Relaxed surfaces of AuSi (Cmcm)

Miller indices refer to the conventional cell with roughly a = 7.8 Å, b = 9.3 Å, c = 4.7 Å. A slab's termination, or an adsorbate's site, needn't be the most stable one. Unless it was free, the lattice is the bulk crystal's, which may come from another functional.

A (110) slab (12 Au and 12 Si atoms), relaxed in PBEsol:
24
Lattice="4.6803 0 0 0 6.1287 0 0 0 31.0063" pbc="T T F"
Au 3.51 0.177 7.137
Si 1.17 0.253 7.754
Si 3.51 1.576 9.086
Au 1.17 2.435 9.102
Au 3.51 3.989 9.579
Si 1.17 4.935 9.66
Si 3.51 6.096 10.821
Au 1.17 0.194 11.707
Au 3.51 0.836 13.159
Si 1.17 1.061 14.063
Si 3.51 2.28 15.139
Au 1.17 3.208 15.26
Au 3.51 4.707 15.747
Si 1.17 5.634 15.867
Si 3.51 0.725 16.944
Au 1.17 0.95 17.847
Au 3.51 1.592 19.299
Si 1.17 1.819 20.185
Si 3.51 2.979 21.346
Au 1.17 3.926 21.427
Si 1.17 0.21 21.92
Au 3.51 5.48 21.905
Si 3.51 1.533 23.252
Au 1.17 1.609 23.869

A (100) slab (12 Au and 12 Si atoms), relaxed in PBEsol:
24
Lattice="4.6803 0 0 0 9.2773 0 0 0 23.8575" pbc="T T F"
Si 3.51 0.758 7.221
Si 1.17 8.519 7.221
Au 1.17 1.607 7.622
Au 3.51 7.671 7.622
Au 3.51 3.072 8.168
Au 1.17 6.205 8.168
Si 1.17 3.813 8.734
Si 3.51 5.464 8.734
Si 1.17 3.838 11.113
Si 3.51 5.44 11.113
Au 3.51 3.045 11.636
Au 1.17 6.232 11.636
Au 1.17 1.593 12.222
Au 3.51 7.684 12.222
Si 3.51 0.801 12.745
Si 1.17 8.476 12.745
Si 3.51 0.825 15.123
Si 1.17 8.452 15.123
Au 1.17 1.567 15.689
Au 3.51 7.711 15.689
Au 3.51 3.032 16.236
Au 1.17 6.245 16.236
Si 1.17 3.881 16.636
Si 3.51 5.396 16.636

A (001) slab (12 Au and 12 Si atoms), relaxed in PBEsol:
24
Lattice="6.1287 0 0 -0.893 6.0633 0 0 0 25.9208" pbc="T T F"
Si 0.176 1.424 7.127
Si 3.853 5.682 7.127
Au 2.395 0.41 7.163
Au 5.179 3.634 7.163
Si 1.401 0.349 9.412
Si 5.094 4.626 9.412
Au -0.139 2.265 9.503
Au 2.975 5.871 9.503
Au 2.319 0.248 11.783
Si 0.165 1.41 11.817
Au 5.328 3.733 11.783
Si 3.865 5.695 11.817
Si 1.37 0.369 14.103
Au -0.092 2.331 14.138
Si 5.071 4.654 14.103
Au 2.916 5.815 14.138
Au 2.261 0.192 16.418
Au 5.375 3.798 16.418
Si 0.141 1.437 16.508
Si 3.835 5.714 16.508
Si 1.383 0.381 18.794
Au 0.057 2.43 18.758
Si 5.06 4.639 18.794
Au 2.84 5.653 18.758

A (310) slab (20 Au and 20 Si atoms), relaxed in PBEsol:
40
Lattice="4.6803 0 0 0 14.4809 0 0 0 26.0682" pbc="T T F"
Au 3.51 13.52 7.171
Si 1.17 13.836 7.7
Au 3.51 3.563 7.938
Si 1.17 4.41 7.894
Au 1.17 1.893 7.962
Si 3.51 5.978 7.954
Si 3.51 1.144 8.34
Au 1.17 6.655 8.715
Au 3.51 7.884 9.615
Si 1.17 13.396 10.043
Si 1.17 8.478 10.379
Au 3.51 12.478 10.362
Si 3.51 0.429 10.584
Au 1.17 10.935 10.565
Si 3.51 10.029 10.814
Au 1.17 1.057 11.266
Au 3.51 2.285 12.257
Si 1.17 7.809 12.657
Au 3.51 6.915 12.938
Si 1.17 2.896 12.971
Au 1.17 5.35 13.13
Si 3.51 9.369 13.098
Si 3.51 4.456 13.412
Au 1.17 9.98 13.811
Au 3.51 11.208 14.803
Si 1.17 2.236 15.254
Au 3.51 1.33 15.503
Si 1.17 11.836 15.484
Si 3.51 3.787 15.69
Au 1.17 14.268 15.706
Si 3.51 13.349 16.025
Au 1.17 4.381 16.453
Au 3.51 5.61 17.353
Si 1.17 11.121 17.728
Si 1.17 6.287 18.114
Au 1.17 8.702 18.131
Au 3.51 10.372 18.106
Si 3.51 7.855 18.174
Si 3.51 12.91 18.368
Au 1.17 13.226 18.897
